Relaxed structures from a DFT study of Cu at the coincidence interface of Rh(111) with Ti-terminated TiN(111)

They can include metastable forms and reference structures, such as a clean host or a free molecule. Learned potentials proposed many of the starting structures, and made any amorphous part.

A slab (CuN39Rh96Ti52, net moment 9.9 μB), relaxed in r2SCAN with the first 42 atoms held:
188
Lattice="10.7495 0 0 -5.3747 9.3093 0 0 0 33.36" pbc="T T F"
N -0.822 3.368 12.535
N 2.042 4.051 12.544
N -2.903 5.515 12.544
N -0.008 6.21 12.513
N 2.861 6.926 12.535
N -2.062 8.337 12.535
N 0.837 9.066 12.544
N 9.095 0.505 12.559
N 1.25 1.18 12.559
N 4.157 1.887 12.59
N 7.029 2.67 12.59
N 4.915 4.766 12.59
N 5.756 7.637 12.559
Ti 10.742 0.004 13.714
Ti 2.906 0.68 13.732
Ti 5.868 1.401 13.734
Ti 8.7 2.19 13.732
Ti 0.792 2.842 13.739
Ti 3.639 3.526 13.734
Ti 6.594 4.394 13.734
Ti -1.244 5.057 13.727
Ti 1.609 5.716 13.727
Ti 4.495 6.453 13.732
Ti -3.324 7.202 13.739
Ti -0.388 7.858 13.727
Ti 2.509 8.586 13.739
Rh -0.04 1.537 15.825
Rh -0.008 6.21 15.833
Rh 4.056 8.519 15.825
Rh -4.039 8.576 15.825
Rh 8.003 1.464 15.874
Rh 2.625 1.646 15.874
Rh -1.332 3.81 15.857
Rh 1.386 3.95 15.861
Rh -2.662 6.133 15.861
Rh 5.472 6.212 15.874
Rh 2.733 6.264 15.857
Rh 1.253 8.548 15.861
Rh -1.425 8.557 15.857
Rh 5.28 1.582 15.988
Rh 6.731 3.795 15.988
Rh 4.089 3.945 15.988
Cu 5.364 3.107 4.625
Ti 10.741 0.005 6.493
Ti 2.888 0.724 6.493
Ti 5.779 1.444 6.523
Ti 8.67 2.153 6.493
Ti 0.827 2.871 6.5
Ti 3.72 3.582 6.523
Ti 6.6 4.296 6.523
Ti -1.254 5.016 6.502
Ti 1.648 5.729 6.502
Ti 4.541 6.446 6.493
Ti -3.318 7.157 6.5
Ti -0.42 7.886 6.502
Ti 2.466 8.604 6.5
N 4.537 0.24 7.632
N 7.44 0.961 7.632
N -0.423 1.678 7.622
N 2.472 2.385 7.632
N 8.265 3.822 7.632
N 0.405 4.539 7.627
N 3.299 5.26 7.632
N 6.189 5.976 7.632
N -1.662 6.689 7.627
N 1.234 7.404 7.627
N 4.125 8.117 7.622
N -3.725 8.837 7.622
N 5.367 3.107 7.672
Ti 9.088 0.484 8.837
Ti 1.235 1.197 8.837
Ti -0.837 3.347 8.838
Ti 2.058 4.059 8.846
Ti -2.904 5.498 8.846
Ti -0.008 6.21 8.835
Ti 2.887 6.924 8.838
Ti 5.779 7.642 8.837
Ti -2.073 8.361 8.838
Ti 0.823 9.076 8.846
Ti 4.123 1.906 8.86
Ti 7.029 2.631 8.86
Ti 4.949 4.785 8.86
N 10.742 0.004 10.094
N 2.886 0.713 10.098
N 5.783 1.439 10.109
N 8.681 2.157 10.098
N 0.825 2.865 10.092
N 3.714 3.581 10.109
N 6.603 4.302 10.108
N -1.249 5.016 10.087
N 1.647 5.734 10.088
N 4.533 6.453 10.098
N -3.322 7.162 10.092
N -0.422 7.882 10.088
N 2.473 8.605 10.092
Ti -0.412 1.68 11.34
Ti 4.117 8.126 11.34
Ti -3.729 8.825 11.34
Ti 4.551 0.237 11.361
Ti 7.446 0.971 11.36
Ti 2.477 2.375 11.36
Ti 5.367 3.107 11.388
Ti 8.261 3.836 11.361
Ti 0.412 4.539 11.35
Ti 3.289 5.249 11.361
Ti 6.178 5.977 11.36
Ti -1.665 6.682 11.35
Ti 1.229 7.41 11.35
Rh 1.329 0.796 18.114
Rh 6.672 0.759 18.148
Rh 9.39 0.765 18.114
Rh 0.009 3.123 18.119
Rh 2.682 3.154 18.148
Rh -1.328 5.418 18.137
Rh 6.751 5.411 18.149
Rh 1.34 5.463 18.137
Rh -2.689 7.741 18.119
Rh -0.032 7.752 18.137
Rh 2.659 7.769 18.119
Rh 5.386 7.762 18.114
Rh 3.984 0.775 18.155
Rh 5.368 3.108 18.191
Rh 8.081 3.075 18.154
Rh 4.04 5.473 18.154
Rh 2.666 0 20.32
Rh 5.35 0.003 20.332
Rh 8.053 0.007 20.318
Rh 10.743 0.005 20.309
Rh -1.338 2.321 20.32
Rh 1.341 2.333 20.318
Rh 4.016 2.336 20.34
Rh 6.713 2.323 20.34
Rh 8.067 4.644 20.332
Rh 0.004 4.656 20.323
Rh 2.689 4.676 20.331
Rh 5.376 4.664 20.34
Rh -1.357 6.979 20.323
Rh 1.335 6.997 20.323
Rh 4.029 7.002 20.32
Rh 6.712 6.983 20.318
Rh -0.002 1.554 22.526
Rh 2.679 1.553 22.529
Rh 5.369 1.554 22.532
Rh 8.063 1.553 22.529
Rh -1.343 3.881 22.524
Rh 1.34 3.884 22.523
Rh 4.026 3.886 22.532
Rh 6.717 3.883 22.532
Rh -2.691 6.21 22.523
Rh -0.004 6.211 22.52
Rh 2.683 6.216 22.524
Rh 5.371 6.216 22.529
Rh -4.038 8.537 22.526
Rh -1.352 8.536 22.524
Rh 1.339 8.538 22.523
Rh 4.028 8.541 22.526
Rh 1.337 0.779 24.71
Rh 4.023 0.779 24.706
Rh 6.712 0.78 24.705
Rh 9.401 0.78 24.709
Rh -0.004 3.107 24.705
Rh 2.68 3.108 24.705
Rh 5.369 3.108 24.707
Rh 8.058 3.107 24.706
Rh -1.349 5.434 24.703
Rh 1.338 5.437 24.703
Rh 4.025 5.437 24.706
Rh 6.713 5.436 24.705
Rh -2.695 7.761 24.706
Rh -0.008 7.762 24.703
Rh 2.68 7.764 24.705
Rh 5.368 7.764 24.71
Rh -0.002 0.005 26.864
Rh 2.686 0.003 26.862
Rh 5.372 0.004 26.859
Rh 8.059 0.006 26.862
Rh -1.344 2.333 26.861
Rh 1.344 2.332 26.862
Rh 4.03 2.331 26.861
Rh 6.717 2.332 26.861
Rh -2.689 4.659 26.859
Rh 0 4.66 26.858
Rh 2.686 4.66 26.859
Rh 5.372 4.659 26.861
Rh -1.346 6.985 26.858
Rh 1.341 6.987 26.858
Rh 4.028 6.987 26.862
Rh 6.715 6.985 26.862

A slab (CuN39Rh95Ti52, net moment 9.1 μB), relaxed in r2SCAN with the first 42 atoms held:
187
Lattice="10.7495 0 0 -5.3747 9.3093 0 0 0 33.36" pbc="T T F"
N -0.822 3.368 12.535
N 2.042 4.051 12.544
N -2.903 5.515 12.544
N -0.008 6.21 12.513
N 2.861 6.926 12.535
N -2.062 8.337 12.535
N 0.837 9.066 12.544
N 9.095 0.505 12.559
N 1.25 1.18 12.559
N 4.157 1.887 12.59
N 7.029 2.67 12.59
N 4.915 4.766 12.59
N 5.756 7.637 12.559
Ti 10.742 0.004 13.714
Ti 2.906 0.68 13.732
Ti 5.868 1.401 13.734
Ti 8.7 2.19 13.732
Ti 0.792 2.842 13.739
Ti 3.639 3.526 13.734
Ti 6.594 4.394 13.734
Ti -1.244 5.057 13.727
Ti 1.609 5.716 13.727
Ti 4.495 6.453 13.732
Ti -3.324 7.202 13.739
Ti -0.388 7.858 13.727
Ti 2.509 8.586 13.739
Rh -0.04 1.537 15.825
Rh -0.008 6.21 15.833
Rh 4.056 8.519 15.825
Rh -4.039 8.576 15.825
Rh 8.003 1.464 15.874
Rh 2.625 1.646 15.874
Rh -1.332 3.81 15.857
Rh 1.386 3.95 15.861
Rh -2.662 6.133 15.861
Rh 5.472 6.212 15.874
Rh 2.733 6.264 15.857
Rh 1.253 8.548 15.861
Rh -1.425 8.557 15.857
Rh 5.28 1.582 15.988
Rh 6.731 3.795 15.988
Rh 4.089 3.945 15.988
Ti 10.741 0.005 6.5
Ti 2.886 0.721 6.504
Ti 5.779 1.438 6.508
Ti 8.673 2.152 6.504
Ti 0.819 2.868 6.503
Ti 3.713 3.585 6.508
Ti 6.606 4.3 6.508
Ti -1.249 5.016 6.503
Ti 1.647 5.734 6.503
Ti 4.54 6.449 6.504
Ti -3.317 7.165 6.503
Ti -0.423 7.883 6.503
Ti 2.472 8.599 6.503
N 4.54 0.244 7.633
N 7.434 0.962 7.633
N -0.42 1.676 7.63
N 2.475 2.39 7.633
N 5.367 3.107 7.636
N 8.26 3.824 7.633
N 0.407 4.538 7.629
N 3.3 5.255 7.633
N 6.191 5.971 7.633
N -1.664 6.688 7.629
N 1.233 7.406 7.629
N 4.125 8.121 7.63
N -3.729 8.835 7.63
Ti 9.088 0.485 8.842
Ti 1.235 1.196 8.842
Ti -0.837 3.348 8.843
Ti 2.059 4.058 8.843
Ti -2.905 5.497 8.843
Ti -0.008 6.211 8.838
Ti 2.886 6.925 8.843
Ti 5.778 7.642 8.841
Ti -2.073 8.36 8.843
Ti 0.823 9.077 8.843
Ti 4.13 1.913 8.851
Ti 7.02 2.633 8.851
Ti 4.951 4.776 8.851
N 10.742 0.004 10.096
N 2.889 0.716 10.098
N 5.783 1.44 10.106
N 8.677 2.158 10.098
N 0.825 2.866 10.093
N 3.715 3.581 10.106
N 6.603 4.301 10.106
N -1.249 5.017 10.088
N 1.646 5.733 10.088
N 4.534 6.449 10.098
N -3.321 7.162 10.093
N -0.421 7.882 10.088
N 2.472 8.604 10.093
Ti -0.411 1.68 11.343
Ti 4.117 8.126 11.343
Ti -3.729 8.825 11.343
Ti 4.551 0.238 11.36
Ti 7.446 0.971 11.359
Ti 2.477 2.375 11.359
Ti 5.367 3.107 11.387
Ti 8.26 3.836 11.36
Ti 0.413 4.539 11.351
Ti 3.289 5.249 11.361
Ti 6.177 5.977 11.359
Ti -1.665 6.681 11.351
Ti 1.229 7.411 11.352
Rh 1.328 0.795 18.114
Rh 6.672 0.759 18.147
Rh 9.39 0.765 18.113
Rh 0.009 3.123 18.119
Rh 2.682 3.154 18.148
Rh -1.328 5.418 18.137
Rh 6.75 5.411 18.147
Rh 1.34 5.462 18.147
Rh -2.689 7.741 18.119
Rh -0.032 7.751 18.138
Rh 2.658 7.768 18.119
Rh 5.386 7.762 18.114
Rh 3.983 0.775 18.153
Rh 5.369 3.107 18.19
Rh 8.081 3.075 18.153
Rh 4.039 5.473 18.155
Rh 2.666 0 20.319
Rh 5.349 0.004 20.329
Rh 8.053 0.007 20.315
Rh 10.743 0.004 20.308
Rh -1.339 2.319 20.317
Rh 1.341 2.333 20.317
Rh 4.017 2.335 20.338
Rh 6.713 2.323 20.343
Rh 8.066 4.643 20.329
Rh 0.001 4.654 20.331
Rh 2.691 4.673 20.34
Rh 5.377 4.664 20.338
Rh -1.358 6.979 20.321
Rh 1.334 6.999 20.331
Rh 4.028 7.002 20.319
Rh 6.712 6.982 20.317
Rh -0.003 1.554 22.524
Rh 2.68 1.553 22.527
Rh 5.37 1.555 22.531
Rh 8.062 1.554 22.529
Rh -1.341 3.882 22.517
Rh 1.34 3.881 22.529
Rh 4.023 3.887 22.526
Rh 6.717 3.881 22.532
Rh -2.692 6.209 22.522
Rh -0.007 6.212 22.525
Rh 2.684 6.216 22.53
Rh 5.371 6.215 22.528
Rh -4.038 8.537 22.524
Rh -1.351 8.537 22.523
Rh 1.338 8.536 22.517
Rh 4.027 8.541 22.524
Rh 1.336 0.78 24.705
Rh 4.028 0.782 24.704
Rh 6.712 0.793 24.712
Rh 9.396 0.783 24.708
Rh -0.011 3.108 24.703
Rh 2.686 3.109 24.703
Rh 5.38 3.101 24.713
Rh 8.046 3.1 24.712
Rh -1.351 5.427 24.701
Rh 1.337 5.436 24.707
Rh 4.026 5.431 24.703
Rh 6.712 5.43 24.704
Rh -2.694 7.759 24.701
Rh -0.004 7.766 24.7
Rh 2.675 7.769 24.703
Rh 5.366 7.763 24.705
Rh 2.687 0.004 26.858
Rh 5.363 -0.001 26.851
Rh 8.066 0.001 26.854
Rh 10.746 0.004 26.861
Rh -1.337 2.328 26.853
Rh 1.344 2.331 26.859
Rh 4.023 2.327 26.853
Cu 6.718 2.332 26.902
Rh -2.689 4.669 26.852
Rh -0.007 4.655 26.857
Rh 2.691 4.657 26.858
Rh 5.372 4.667 26.852
Rh -1.346 6.985 26.855
Rh 1.34 6.994 26.857
Rh 4.026 6.986 26.859
Rh 6.715 6.983 26.858

A slab (CuN39Rh95Ti52, net moment 8.5 μB), relaxed in r2SCAN with the first 42 atoms held:
187
Lattice="10.7495 0 0 -5.3747 9.3093 0 0 0 33.36" pbc="T T F"
N -0.822 3.368 12.535
N 2.042 4.051 12.544
N -2.903 5.515 12.544
N -0.008 6.21 12.513
N 2.861 6.926 12.535
N -2.062 8.337 12.535
N 0.837 9.066 12.544
N 9.095 0.505 12.559
N 1.25 1.18 12.559
N 4.157 1.887 12.59
N 7.029 2.67 12.59
N 4.915 4.766 12.59
N 5.756 7.637 12.559
Ti 10.742 0.004 13.714
Ti 2.906 0.68 13.732
Ti 5.868 1.401 13.734
Ti 8.7 2.19 13.732
Ti 0.792 2.842 13.739
Ti 3.639 3.526 13.734
Ti 6.594 4.394 13.734
Ti -1.244 5.057 13.727
Ti 1.609 5.716 13.727
Ti 4.495 6.453 13.732
Ti -3.324 7.202 13.739
Ti -0.388 7.858 13.727
Ti 2.509 8.586 13.739
Rh -0.04 1.537 15.825
Rh -0.008 6.21 15.833
Rh 4.056 8.519 15.825
Rh -4.039 8.576 15.825
Rh 8.003 1.464 15.874
Rh 2.625 1.646 15.874
Rh -1.332 3.81 15.857
Rh 1.386 3.95 15.861
Rh -2.662 6.133 15.861
Rh 5.472 6.212 15.874
Rh 2.733 6.264 15.857
Rh 1.253 8.548 15.861
Rh -1.425 8.557 15.857
Rh 5.28 1.582 15.988
Rh 6.731 3.795 15.988
Rh 4.089 3.945 15.988
Ti 10.741 0.005 6.5
Ti 2.886 0.721 6.504
Ti 5.779 1.438 6.508
Ti 8.673 2.153 6.504
Ti 0.819 2.868 6.503
Ti 3.713 3.585 6.508
Ti 6.606 4.3 6.508
Ti -1.249 5.016 6.503
Ti 1.647 5.734 6.503
Ti 4.54 6.449 6.504
Ti -3.317 7.165 6.503
Ti -0.423 7.883 6.503
Ti 2.472 8.599 6.503
N 4.541 0.244 7.633
N 7.434 0.962 7.633
N -0.42 1.676 7.63
N 2.475 2.39 7.633
N 5.367 3.107 7.636
N 8.26 3.824 7.633
N 0.407 4.538 7.629
N 3.3 5.255 7.633
N 6.191 5.971 7.633
N -1.664 6.688 7.629
N 1.233 7.406 7.63
N 4.125 8.121 7.63
N -3.729 8.835 7.63
Ti 9.088 0.484 8.842
Ti 1.235 1.196 8.841
Ti -0.837 3.348 8.843
Ti 2.059 4.058 8.843
Ti -2.905 5.497 8.843
Ti -0.008 6.211 8.838
Ti 2.886 6.925 8.843
Ti 5.778 7.642 8.842
Ti -2.073 8.36 8.843
Ti 0.823 9.077 8.843
Ti 4.13 1.913 8.851
Ti 7.02 2.633 8.851
Ti 4.951 4.776 8.851
N 10.742 0.004 10.096
N 2.889 0.716 10.098
N 5.782 1.44 10.106
N 8.677 2.158 10.098
N 0.825 2.866 10.093
N 3.715 3.581 10.106
N 6.603 4.301 10.106
N -1.249 5.017 10.088
N 1.646 5.733 10.089
N 4.534 6.449 10.098
N -3.321 7.162 10.093
N -0.421 7.882 10.089
N 2.472 8.604 10.093
Ti -0.411 1.68 11.343
Ti 4.117 8.126 11.343
Ti -3.729 8.825 11.343
Ti 4.551 0.238 11.361
Ti 7.446 0.971 11.36
Ti 2.477 2.375 11.359
Ti 5.367 3.107 11.387
Ti 8.26 3.836 11.36
Ti 0.413 4.54 11.352
Ti 3.289 5.249 11.36
Ti 6.177 5.977 11.36
Ti -1.665 6.681 11.351
Ti 1.229 7.411 11.352
Rh 1.328 0.797 18.111
Rh 9.391 0.766 18.112
Rh 0.01 3.123 18.118
Rh 2.68 3.155 18.146
Rh -1.328 5.419 18.137
Rh 6.753 5.412 18.146
Rh 1.34 5.463 18.136
Rh -2.688 7.74 18.117
Rh -0.032 7.75 18.136
Rh 2.66 7.768 18.116
Rh 5.386 7.762 18.117
Rh 3.981 0.772 18.161
Rh 6.677 0.757 18.155
Rh 5.369 3.114 18.196
Rh 8.084 3.077 18.153
Rh 4.04 5.475 18.152
Rh 2.665 0 20.322
Rh 5.35 0.004 20.327
Rh 8.054 0.007 20.319
Rh 10.744 0.003 20.31
Rh -1.337 2.321 20.319
Rh 1.341 2.334 20.317
Rh 4.017 2.335 20.335
Rh 6.713 2.322 20.336
Rh -2.682 4.644 20.331
Rh 0.005 4.656 20.322
Rh 2.689 4.677 20.331
Rh 5.377 4.665 20.342
Rh -1.358 6.979 20.322
Rh 1.335 6.996 20.322
Rh 4.031 7.004 20.321
Rh 6.71 6.984 20.319
Rh -0.001 1.544 22.527
Rh 2.68 1.554 22.526
Rh 5.369 1.554 22.529
Rh 8.063 1.555 22.526
Rh -1.342 3.882 22.524
Rh 1.34 3.885 22.523
Rh 4.026 3.885 22.529
Rh 6.718 3.882 22.53
Rh -2.699 6.215 22.525
Rh -0.004 6.21 22.519
Rh 2.692 6.221 22.526
Rh 5.371 6.213 22.528
Rh -4.035 8.539 22.524
Rh -1.35 8.536 22.522
Rh 1.338 8.539 22.52
Rh 4.025 8.544 22.524
Rh 1.338 0.777 24.709
Rh 4.026 0.78 24.697
Rh 6.712 0.781 24.695
Rh 9.401 0.779 24.708
Rh -0.004 3.106 24.708
Rh 2.679 3.109 24.703
Rh 5.369 3.106 24.698
Rh 8.06 3.108 24.703
Rh -1.35 5.434 24.706
Rh 1.34 5.438 24.706
Rh 4.027 5.438 24.704
Rh 6.711 5.437 24.705
Rh -2.698 7.763 24.705
Rh -0.007 7.76 24.701
Rh 2.683 7.767 24.704
Cu 5.368 7.764 24.669
Rh 2.684 0.002 26.85
Rh 5.372 4.661 26.85
Rh 4.041 6.994 26.821
Rh 6.705 6.992 26.824
Rh 5.373 9.301 26.824
Rh 5.373 0.005 26.852
Rh 8.062 0.005 26.851
Rh -1.345 2.328 26.86
Rh 1.344 2.328 26.86
Rh 4.03 2.33 26.854
Rh 6.716 2.331 26.854
Rh 0 4.66 26.857
Rh 2.69 4.662 26.857
Rh 8.057 4.661 26.857
Rh -1.349 6.988 26.856
Rh 1.345 6.99 26.855
